Relaxed surfaces of Ba6Si2O (P21/c)

Miller indices refer to the conventional cell with roughly a = 7.6 Å, b = 8.3 Å, c = 13.4 Å, beta = 124.4°. A slab's termination, or an adsorbate's site, needn't be the most stable one. Unless it was free, the lattice is the bulk crystal's, which may come from another functional.

A (010) slab (24 Ba, 4 O and 8 Si atoms), relaxed in r2SCAN:
36
Lattice="7.5841 0 0 -0.0226 10.9738 0 0 0 31.2724" pbc="T T F"
Ba 0.605 0.153 8.106
Ba 1.283 5.288 8.361
Ba 4.506 3.079 9.041
Ba 3.555 8.019 9.614
O 3.496 5.354 9.651
Si 0.329 8.276 9.864
Si 0.097 2.771 10.118
Ba 6.049 5.973 11.221
Ba 6.082 10.488 11.399
Ba 2.187 0.587 12.036
Ba 2.401 4.915 12.033
Si 4.108 8.21 13.009
Ba 6.806 2.643 13.378
O 0.043 0.024 13.563
Ba 0.826 8.341 13.624
Si 3.635 2.684 14.206
Ba 5.407 10.361 15.136
Ba 5.258 6.111 15.324
Ba 1.477 0.624 15.949
Ba 1.627 4.874 16.136
Si 7.416 8.171 17.066
Ba 4.629 2.854 17.649
O 3.824 5.511 17.709
Ba 3.003 8.13 17.894
Si 0.327 2.723 18.263
Ba 5.968 6.073 19.236
Ba 6.181 10.402 19.24
Ba 2.301 5.001 19.874
Ba 2.268 0.486 20.052
Si 3.878 8.258 21.155
Si 4.133 2.789 21.408
O 7.277 10.841 21.621
Ba 7.358 2.532 21.658
Ba 0.703 8.565 22.232
Ba 5.064 10.774 22.911
Ba 4.386 5.64 23.166

A (001) slab (24 Ba, 4 O and 8 Si atoms), relaxed in r2SCAN:
36
Lattice="8.1448 0 0 0 15.1683 0 0 0 26.7738" pbc="T T F"
O 7.917 0.478 8.482
Ba 5.55 8.967 8.538
Ba 1.577 9.645 8.493
Ba 5.741 1.312 8.591
Ba 1.342 2.219 8.669
Ba 0.522 13.789 9.85
Ba 0.265 6.733 10.415
Si 7.478 10.679 10.602
Si 3.403 7.863 10.723
Ba 4.456 12.16 10.716
Si 3.432 0.231 10.751
Si 7.438 3.696 10.828
Ba 4.321 4.662 10.807
Ba 5.576 1.596 12.779
Ba 1.594 2.344 12.765
Ba 1.639 9.942 12.784
Ba 5.478 9.108 12.911
O 4.072 3.781 13.387
O 4.072 11.365 13.387
Ba 2.667 13.622 13.863
Ba 6.551 5.217 14.009
Ba 2.569 5.965 13.995
Ba 6.506 12.788 13.99
Si 0.707 3.866 15.946
Ba 3.824 2.899 15.966
Si 4.713 7.331 16.023
Ba 3.689 10.569 16.057
Si 4.742 14.867 16.051
Si 0.667 12.05 16.171
Ba 7.88 0.829 16.359
Ba 7.623 8.94 16.924
Ba 6.803 5.343 18.105
Ba 2.404 6.25 18.183
Ba 2.594 13.763 18.236
O 0.228 7.084 18.292
Ba 6.568 13.085 18.281

A (102) slab (48 Ba, 8 O and 16 Si atoms), relaxed in r2SCAN:
72
Lattice="8.1448 0 0 0 25.2402 0 0 0 27.5093" pbc="T T F"
Ba 0.465 0.124 8.009
Ba 3.608 12.744 8.009
Ba 2.612 7.975 8.396
Ba 1.461 20.595 8.396
Ba 1.914 4.318 8.509
Ba 2.159 16.938 8.509
Si 3.383 1.374 8.627
Ba 6.27 7.3 8.631
Si 0.69 13.994 8.627
Ba 5.947 19.92 8.631
O 4.075 5.895 9.029
O 8.142 18.515 9.029
Ba 5.491 3.561 9.32
Ba 7.82 11.084 9.267
Ba 6.726 16.181 9.32
Ba 4.397 23.704 9.267
Si 4.637 10.132 9.776
Si 7.58 22.752 9.776
Si 0.527 7.169 10.957
Si 3.546 19.789 10.957
Ba 3.73 6.278 11.617
Ba 0.343 18.898 11.617
Ba 2.657 1.25 11.769
Ba 1.415 13.87 11.769
Ba 6.448 0.436 11.951
Ba 5.77 13.056 11.951
Ba 2.355 10.125 12.127
Ba 1.717 22.745 12.127
O 8.012 11.527 12.194
O 4.205 24.147 12.194
Ba 6.651 9.277 12.453
Ba 5.566 21.897 12.453
Ba 7.946 4.39 12.639
Ba 4.272 17.01 12.639
Si 4.724 3.481 13.085
Si 7.493 16.101 13.085
Si 0.652 0.23 14.424
Si 3.42 12.851 14.424
Ba 0.199 11.941 14.87
Ba 3.873 24.562 14.87
Ba 1.494 7.054 15.056
Ba 2.578 19.674 15.056
O 0.133 4.804 15.315
O 3.94 17.424 15.315
Ba 5.79 6.206 15.382
Ba 6.427 18.826 15.382
Ba 2.375 3.275 15.558
Ba 1.697 15.895 15.558
Ba 6.729 2.461 15.74
Ba 5.488 15.081 15.74
Ba 4.415 10.053 15.893
Ba 7.802 22.673 15.893
Si 7.618 9.162 16.553
Si 4.599 21.782 16.553
Si 3.508 6.199 17.734
Si 0.565 18.819 17.734
Ba 1.419 0.15 18.19
Ba 0.325 5.248 18.242
Ba 2.653 12.77 18.19
Ba 3.747 17.868 18.242
O 4.069 10.436 18.48
O 0.003 23.056 18.48
Si 7.455 2.337 18.882
Ba 1.874 9.031 18.879
Si 4.762 14.957 18.882
Ba 2.198 21.652 18.879
Ba 6.231 12.013 19
Ba 5.986 24.633 19
Ba 5.533 8.356 19.113
Ba 6.684 20.977 19.113
Ba 4.537 3.587 19.5
Ba 7.68 16.207 19.5
